Relaxed surfaces of AlNaHg2Te4 (I-42m)

Miller indices refer to the conventional cell with roughly a = 6.8 Å, c = 12.0 Å. A slab's termination, or an adsorbate's site, needn't be the most stable one. Unless it was free, the lattice is the bulk crystal's, which may come from another functional.

A (001) slab (3 Al, 6 Hg, 3 Na and 12 Te atoms), relaxed in r2SCAN+rVV10:
24
Lattice="6.7568 0 0 0 6.7568 0 0 0 32.7431" pbc="T T F"
Te 5.113 1.307 8.8
Hg 0 3.378 8.787
Te 1.643 5.45 8.8
Na 3.378 3.378 10.278
Al 0 0 10.385
Te 1.522 1.567 11.833
Te 5.235 5.19 11.833
Hg 3.378 0 13.328
Hg 0 3.378 13.428
Te 4.902 1.829 14.923
Te 1.855 4.927 14.923
Na 0 0 16.372
Al 3.378 3.378 16.372
Te 1.855 1.829 17.82
Te 4.902 4.927 17.82
Hg 0 3.378 19.315
Hg 3.378 0 19.415
Te 5.235 1.567 20.91
Te 1.522 5.19 20.91
Al 0 0 22.359
Na 3.378 3.378 22.465
Te 1.643 1.307 23.943
Te 5.113 5.45 23.943
Hg 0 3.378 23.956

A (101) slab (6 Al, 12 Hg, 6 Na and 24 Te atoms), relaxed in r2SCAN+rVV10 with the first 26 atoms held:
48
Lattice="7.6498 0 0 -1.6819 12.1243 0 0 0 32.4646" pbc="T T F"
Hg 0.841 3.352 11.821
Hg 3.825 9.414 11.821
Te -0.23 5.93 12.4
Te 2.754 11.992 12.4
Na 4.666 5.234 13.292
Na 0 11.296 13.292
Te 0.553 1.779 14.183
Te 3.537 7.841 14.183
Hg 5.507 1.055 14.762
Hg 0.841 7.117 14.762
Te 4.169 3.428 15.605
Te -0.497 9.49 15.605
Al 1.682 2.938 16.232
Al 4.666 9 16.232
Te 0.553 5.207 16.86
Te 3.537 11.269 16.86
Hg 5.507 4.82 17.703
Hg 0.841 10.882 17.703
Te 1.452 1.337 18.282
Te 4.436 7.399 18.282
Na 6.348 0.641 19.173
Na 1.682 6.703 19.173
Te 5.219 3.248 20.064
Te 0.553 9.31 20.064
Hg 2.523 2.524 20.643
Hg 5.507 8.586 20.643
Te 3.989 0.012 8.246
Te 6.469 6.628 8.161
Na 4.702 9.475 8.309
Hg 1.552 0.031 9.468
Te 7.344 2.112 9.549
Hg 4.359 5.691 9.597
Te 2.516 7.936 9.743
Al 4.939 1.302 10.263
Al -0.005 7.506 10.299
Te -1.123 9.834 10.922
Te 3.642 3.492 11.038
Te 0.971 4.826 21.42
Te 4.225 10.967 21.626
Al 1.662 10.513 22.136
Al 6.126 4.414 22.227
Te 5.049 6.74 22.789
Te 2.454 0.765 22.885
Hg 2.151 6.797 22.903
Hg 7.38 1.057 23.044
Na 5.992 9.459 23.876
Te 5.765 2.853 24.22
Te 1.401 9.039 24.265

A (110) slab (6 Al, 12 Hg, 6 Na and 24 Te atoms), relaxed in r2SCAN+rVV10:
48
Lattice="9.5555 0 0 0 11.9487 0 0 0 29.1532" pbc="T T F"
Te 4.903 4.955 7.496
Te 9.43 10.93 7.496
Hg 3.536 3.023 8.654
Hg 1.242 8.997 8.654
Na 7.926 4.884 9.457
Na 6.408 10.858 9.457
Te 7.5 1.811 9.627
Te 6.834 7.786 9.627
Al 0.046 0.289 9.749
Al 4.731 6.263 9.749
Te 2.526 1.113 10.203
Te 2.252 7.088 10.203
Te 4.853 4.665 11.876
Te 9.48 10.64 11.876
Hg 7.183 2.848 12.217
Hg 2.414 3.206 12.238
Hg 7.15 8.822 12.217
Hg 2.364 9.18 12.238
Te 9.523 4.62 12.335
Te 4.81 10.594 12.335
Al 4.742 0.012 14.577
Te 6.988 1.378 14.577
Te 2.66 1.591 14.577
Al 0.035 5.987 14.577
Na 4.649 5.962 14.577
Te 7.346 7.352 14.577
Te 2.118 7.565 14.577
Na 0.129 11.937 14.577
Te 9.523 4.62 16.819
Te 4.81 10.594 16.819
Hg 7.183 2.848 16.936
Hg 2.414 3.206 16.915
Hg 7.15 8.822 16.936
Hg 2.364 9.18 16.915
Te 4.853 4.665 17.277
Te 9.48 10.64 17.277
Te 2.526 1.113 18.95
Te 2.252 7.088 18.95
Al 0.046 0.289 19.404
Al 4.731 6.263 19.404
Te 7.5 1.811 19.526
Te 6.834 7.786 19.526
Na 7.926 4.884 19.696
Na 6.408 10.858 19.696
Hg 3.536 3.023 20.499
Hg 1.242 8.997 20.499
Te 4.903 4.955 21.657
Te 9.43 10.93 21.657

A (110) slab (3 Al, 6 Hg, 3 Na and 12 Te atoms), relaxed in r2SCAN+rVV10 with the first 8 atoms held:
24
Lattice="7.6498 0 0 -1.6819 7.4626 0 0 0 26.9786" pbc="T T F"
Te 4.112 2.829 12.188
Hg 3.825 0 12.402
Hg -0.841 3.731 12.402
Te -0.553 6.56 12.616
Al 0 0 14.791
Te 0.23 2.601 14.791
Na 2.984 3.731 14.791
Te 3.481 6.667 14.791
Te -0.549 6.556 6.959
Te 4.074 2.86 7.745
Hg 3.334 0.101 8.2
Hg 6.602 4.188 8.2
Na -1.51 7.325 9.768
Al 3.015 3.707 9.973
Te 0.535 2.843 10.08
Te 3.312 6.316 10.08
Te -0.558 6.564 16.958
Hg -0.76 3.706 17.21
Hg 2.186 7.389 17.21
Te 4.131 2.814 17.438
Al 2.552 4.077 19.008
Na 7.644 0.005 19.601
Te 0.331 3.095 19.734
Te 3.022 6.459 19.734

A (211) slab (4 Al, 8 Hg, 4 Na and 16 Te atoms), relaxed in r2SCAN+rVV10 with the first 11 atoms held:
32
Lattice="7.6498 0 0 -1.3021 12.1709 0 0 0 27.4275" pbc="T T F"
Al 4.666 1.556 11.804
Te 2.179 2.288 12.117
Hg 2.523 9.358 12.537
Te -0.174 10.104 13.088
Na 1.682 4.988 13.269
Te 6.578 6.028 13.713
Hg 0.841 0.619 14.001
Te 5.794 1.533 14.159
Al 6.348 8.42 14.734
Te 3.861 9.152 15.046
Hg 5.507 4.05 15.466
Te 1.571 4.535 7.574
Na 4.51 5.342 8.094
Te 6.478 7.617 9.015
Al 1.055 6.438 9.191
Hg 0.877 3.161 9.909
Te 5.687 3.217 10.009
Na 6.139 10.381 10.423
Te 3.307 11.383 10.646
Te 2.746 6.873 11.042
Hg 5.587 5.857 11.163
Te 2.792 4.743 16.008
Hg 2.04 7.374 16.329
Te 2.101 0.855 16.456
Na 3.561 11.795 16.47
Te -0.358 8.394 17.167
Al 1.595 3.128 17.777
Hg -0.885 11.339 17.798
Te 6.786 3.998 17.975
Hg 5.151 1.898 19.047
Te 4.574 11.416 19.304
Te 2.735 2.806 20.013

A (102) slab (5 Al, 10 Hg, 5 Na and 20 Te atoms), relaxed in r2SCAN+rVV10 with the first 8 atoms held:
40
Lattice="6.7568 0 0 0 18.0385 0 0 0 24.0451" pbc="T T F"
Te 1.538 17.844 11.886
Hg 3.378 1.979 12.023
Te 1.841 4.379 11.959
Al 3.378 6.488 12.023
Hg 3.378 10.998 12.023
Na 3.378 15.508 12.023
Te 1.841 8.597 12.086
Te 1.538 13.172 12.159
Te 2.094 9.367 7.037
Te 1.155 5.047 7.131
Te 1.433 0.076 7.526
Te 1.836 13.567 7.501
Na 3.031 2.717 7.69
Al 3.075 11.396 8.124
Hg 2.93 6.861 8.151
Hg 3.041 16.049 8.302
Na 0.204 8.827 9.398
Hg 0.219 4.34 9.609
Al 0.054 0.057 9.711
Te 5.066 11.248 9.72
Hg 0.073 13.501 9.724
Te 5.191 2.099 9.783
Te 5.335 15.901 9.824
Te 4.976 6.612 9.97
Te 4.976 6.364 14.075
Te 5.335 15.115 14.221
Te 5.066 1.729 14.325
Te 5.191 10.877 14.262
Al 0.054 12.92 14.334
Hg 0.073 17.514 14.321
Hg 0.219 8.636 14.436
Na 0.204 4.15 14.647
Hg 3.041 14.966 15.743
Al 3.075 1.581 15.921
Hg 2.93 6.115 15.894
Na 3.031 10.259 16.355
Te 1.433 12.9 16.519
Te 1.836 17.448 16.544
Te 1.155 7.93 16.914
Te 2.094 3.61 17.008

A (323) slab (7 Al, 14 Hg, 7 Na and 28 Te atoms), relaxed in r2SCAN+rVV10 with the first 22 atoms held:
56
Lattice="12.2404 0 0 -3.9671 13.1411 0 0 0 27.2668" pbc="T T F"
Hg 6.12 2.606 11.378
Te 2.857 6.441 11.573
Al 1.865 4.037 11.802
Hg 9.85 5.469 12.226
Te -1.362 8.128 12.184
Te 6.922 9.561 12.497
Na 5.595 6.9 12.65
Te 2.535 10.886 12.651
Hg 1.339 8.332 13.074
Te -1.924 12.167 13.269
Al -2.916 9.763 13.498
Te 10.065 0.713 13.879
Hg 5.069 11.195 13.922
Te 6.108 2.146 14.193
Te 1.721 3.471 14.347
Na 0.814 12.626 14.346
Hg 0.526 0.917 14.77
Te 9.503 4.752 14.964
Al 8.511 2.348 15.194
Hg 4.255 3.78 15.618
Te 5.284 6.439 15.575
Te 1.327 7.872 15.888
Te 5.089 5.571 7.435
Te 8.545 8.316 8.103
Na 5.26 2.502 8.21
Al 7.126 6.369 8.721
Te 4.405 10.111 8.68
Te 0.392 11.102 9.024
Te 8.193 12.808 9.015
Hg 3.983 7.471 9.181
Na -0.827 8.273 9.17
Hg 7.166 10.363 9.61
Te 7.558 0.848 9.73
Al 2.692 11.556 10.087
Hg -1.62 12.563 10.208
Te 3.382 2.285 10.621
Te -0.496 4.059 10.722
Na 10.411 1.316 10.81
Te 7.355 5.167 10.989
Hg 7.982 6.803 15.911
Na -0.023 5.177 16.193
Te 9.091 9.349 16.158
Hg -0.451 9.832 16.603
Te 4.906 10.343 16.712
Al 3.697 8.003 17.067
Hg 3.597 12.62 17.406
Te 0.656 12.169 17.641
Te 0.509 0.28 17.663
Te 8.311 2.057 17.831
Al 2.969 0.982 17.891
Hg 11.141 2.463 18.288
Na 7.431 10.713 18.327
Te 3.973 3.207 18.453
Hg 2.004 5.328 19.087
Te -0.666 4.94 19.221
Te 3.624 7.475 19.55
